Relaxed structures: Pm-3m Rb3AuO(110) on Pm-3m SrTiO3(110)

1 cell of Rb3AuO(110) on 2 of SrTiO3(110), with [001] along [1-10]; the film is strained by +1.0% and +1.0% in the plane and −0.7% along its normal. The learned potential PET-MAD placed the film on the substrate, for up to three pairs of terminations. DFT then relaxed up to 6 Å on each side of the interface, with the rest of the substrate held and the rest of the film rigid, and the same atoms of each slab alone.

The interface (6 Au, 48 O, 18 Rb, 14 Sr and 14 Ti atoms), relaxed in r2SCAN+rVV10:
100
Lattice="0 5.5182 0 -7.804 0 0 0 0 56" pbc="T T F"
O -5.85 4.438 6.584
O -1.948 4.438 6.584
O -7.802 2.602 7.49
O -3.9 2.602 7.49
Ti -5.852 3.034 7.613
Ti -1.95 3.034 7.613
Sr -7.802 0.075 7.666
Sr -3.901 0.075 7.666
O -5.852 1.203 8.903
O -1.95 1.203 8.903
O -5.854 3.964 9.163
O -1.952 3.964 9.163
Ti -5.851 0.065 10.39
Ti -1.949 0.065 10.39
Sr -7.803 2.793 10.436
Sr -3.901 2.793 10.436
O -3.902 5.502 10.398
O 0 5.502 10.398
O -5.853 1.38 11.783
O -1.951 1.38 11.783
O -5.853 4.139 11.783
O -1.951 4.139 11.783
Sr -3.902 0 13.162
Sr 0 0 13.162
Ti -5.853 2.759 13.162
O -3.902 2.759 13.162
Ti -1.951 2.759 13.162
O 0 2.759 13.162
O -5.853 1.38 14.542
O -1.951 1.38 14.542
O -5.853 4.139 14.542
O -1.951 4.139 14.542
Ti -5.853 0 15.921
O -3.902 0 15.921
Ti -1.951 0 15.921
O 0 0 15.921
Sr -3.902 2.759 15.921
Sr 0 2.759 15.921
O -5.853 1.38 17.301
O -1.951 1.38 17.301
O -5.853 4.139 17.301
O -1.951 4.139 17.301
Sr -3.902 0 18.68
Sr 0 0 18.68
Ti -5.853 2.759 18.68
O -3.902 2.759 18.68
Ti -1.951 2.759 18.68
O 0 2.759 18.68
O -1.947 4.149 20.04
O -5.856 4.164 20.025
O -1.97 1.398 20.143
O -5.834 1.409 20.151
Ti -5.853 0.024 21.444
Sr -0.009 2.749 21.367
Sr -3.895 2.756 21.405
Ti -1.954 0.029 21.452
O -3.902 5.43 21.497
O 0 5.491 21.453
O -5.906 3.893 22.675
O -1.898 3.911 22.708
O -5.844 1.125 23.01
O -1.96 1.142 22.998
Sr -7.803 5.488 24.112
Ti -5.853 2.912 24.187
Ti -1.95 2.929 24.222
Sr -3.906 5.492 24.175
O -3.897 2.564 24.298
O -0.008 2.469 24.422
O -5.881 4.284 25.292
O -1.915 4.315 25.333
Rb -7.74 2.923 27.341
Rb -2.596 5.287 28.26
O -2.116 2.513 28.78
Au -6.422 0.012 29.099
Rb -4.392 2.643 30.301
Rb -0.5 2.575 30.869
O -6.079 2.615 32.562
Rb -6.079 5.375 32.562
Au -2.177 5.375 32.562
Rb -4.128 2.615 34.48
Rb -0.226 2.615 34.48
O -2.177 2.615 36.398
Au -6.079 5.375 36.398
Rb -2.177 5.375 36.398
Rb -4.128 2.615 38.315
Rb -0.226 2.615 38.315
O -6.079 2.615 40.233
Rb -6.079 5.375 40.233
Au -2.177 5.375 40.233
Rb -4.128 2.615 42.151
Rb -0.226 2.615 42.151
O -2.177 2.615 44.069
Au -6.079 5.375 44.069
Rb -2.177 5.375 44.069
Rb -4.382 2.615 45.715
Rb -0.462 2.62 46.236
Au -2.499 5.385 47.644
O -5.972 2.615 47.895
Rb -6.515 5.378 47.916
Rb -3.947 2.617 49.371

The strained slab of Pm-3m Rb3AuO(110) alone (6 Au, 6 O and 18 Rb atoms), relaxed in r2SCAN+rVV10:
30
Lattice="0 5.5182 0 -7.804 0 0 0 0 35.84" pbc="T T F"
Rb -0.055 2.621 6.863
O -2.083 2.623 8.342
Rb -2.62 5.382 8.315
Au -6.428 5.385 8.586
Rb -4.385 2.626 9.994
Rb -0.499 2.638 10.527
O -6.091 2.63 12.167
Rb -6.091 5.389 12.167
Au -2.189 5.389 12.167
Rb -4.14 2.63 14.085
Rb -0.238 2.63 14.085
O -2.189 2.63 16.003
Au -6.091 5.389 16.003
Rb -2.189 5.389 16.003
Rb -4.14 2.63 17.921
Rb -0.238 2.63 17.921
O -6.091 2.63 19.838
Rb -6.091 5.389 19.838
Au -2.189 5.389 19.838
Rb -4.14 2.63 21.756
Rb -0.238 2.63 21.756
O -2.189 2.63 23.674
Au -6.091 5.389 23.674
Rb -2.189 5.389 23.674
Rb -4.394 2.63 25.32
Rb -0.474 2.634 25.841
Au -2.511 5.399 27.25
O -5.985 2.629 27.5
Rb -6.528 5.392 27.521
Rb -3.96 2.631 28.977
